Relaxed surfaces of SiReAlAu (P4/nmm)

Miller indices refer to the conventional cell with roughly a = 3.1 Å, c = 11.7 Å. A slab's termination, or an adsorbate's site, needn't be the most stable one. Unless it was free, the lattice is the bulk crystal's, which may come from another functional.

A (001) slab (2 Al, 2 Au, 2 Re and 2 Si atoms), relaxed in RPBE:
8
Lattice="3.1843 0 0 0 3.1843 0 0 0 24.293" pbc="T T F"
Au 2.388 2.388 7.211
Al 0.796 0.796 8.683
Re 2.388 2.388 10.306
Si 0.796 0.796 11.449
Si 2.388 2.388 12.844
Re 0.796 0.796 13.987
Al 2.388 2.388 15.61
Au 0.796 0.796 17.083

A (001) slab with CO2H added as an adsorbate (8 Al, 8 Au, 1 C, 1 H, 2 O, 8 Re and 8 Si atoms), relaxed in RPBE with the first 16 atoms held:
36
Lattice="6.3685 0 0 0 6.3685 0 0 0 24.293" pbc="T T F"
Au 2.388 2.388 5.961
Au 5.572 2.388 5.961
Au 2.388 5.572 5.961
Au 5.572 5.572 5.961
Al 0.796 0.796 7.433
Al 3.98 0.796 7.433
Al 0.796 3.98 7.433
Al 3.98 3.98 7.433
Re 2.388 2.388 9.056
Re 5.572 2.388 9.056
Re 2.388 5.572 9.056
Re 5.572 5.572 9.056
Si 0.796 0.796 10.199
Si 3.98 0.796 10.199
Si 0.796 3.98 10.199
Si 3.98 3.98 10.199
Si 2.385 2.386 11.593
Si 5.576 2.382 11.594
Si 2.385 5.574 11.593
Si 5.576 5.579 11.594
Re 3.978 0.796 12.733
Re 0.794 3.98 12.729
Re 3.981 3.98 12.724
Re 0.801 0.796 12.794
Al 2.377 2.4 14.343
Al 5.576 2.386 14.343
Al 2.377 5.561 14.342
Al 5.575 5.575 14.343
Au 3.935 0.796 15.782
Au 0.775 3.98 15.807
Au 3.987 3.98 15.816
Au 0.793 0.797 15.93
C 0.451 0.804 18.069
H 2.34 0.777 18.377
O 5.692 0.82 18.508
O 1.519 0.787 18.907

A (001) slab with CO2H added as an adsorbate (8 Al, 8 Au, 1 C, 1 H, 2 O, 8 Re and 8 Si atoms), relaxed in RPBE with the first 16 atoms held:
36
Lattice="6.3685 0 0 0 6.3685 0 0 0 24.293" pbc="T T F"
Au 2.388 2.388 5.961
Au 5.572 2.388 5.961
Au 2.388 5.572 5.961
Au 5.572 5.572 5.961
Al 0.796 0.796 7.433
Al 3.98 0.796 7.433
Al 0.796 3.98 7.433
Al 3.98 3.98 7.433
Re 2.388 2.388 9.056
Re 5.572 2.388 9.056
Re 2.388 5.572 9.056
Re 5.572 5.572 9.056
Si 0.796 0.796 10.199
Si 3.98 0.796 10.199
Si 0.796 3.98 10.199
Si 3.98 3.98 10.199
Si 2.388 2.382 11.592
Si 5.572 2.373 11.592
Si 2.388 5.578 11.592
Si 5.572 5.587 11.592
Re 0.789 3.98 12.711
Re 3.987 3.98 12.711
Re 0.799 0.796 12.787
Re 3.978 0.796 12.787
Al 5.573 2.396 14.341
Al 2.388 2.467 14.326
Al 2.388 5.493 14.326
Al 5.573 5.564 14.341
Au 0.847 0.796 15.778
Au 3.928 0.796 15.778
Au 0.749 3.98 15.828
Au 4.028 3.98 15.828
O 1.233 0.793 18.011
O 3.542 0.792 18.011
C 2.387 0.791 18.538
H 2.387 0.79 19.65
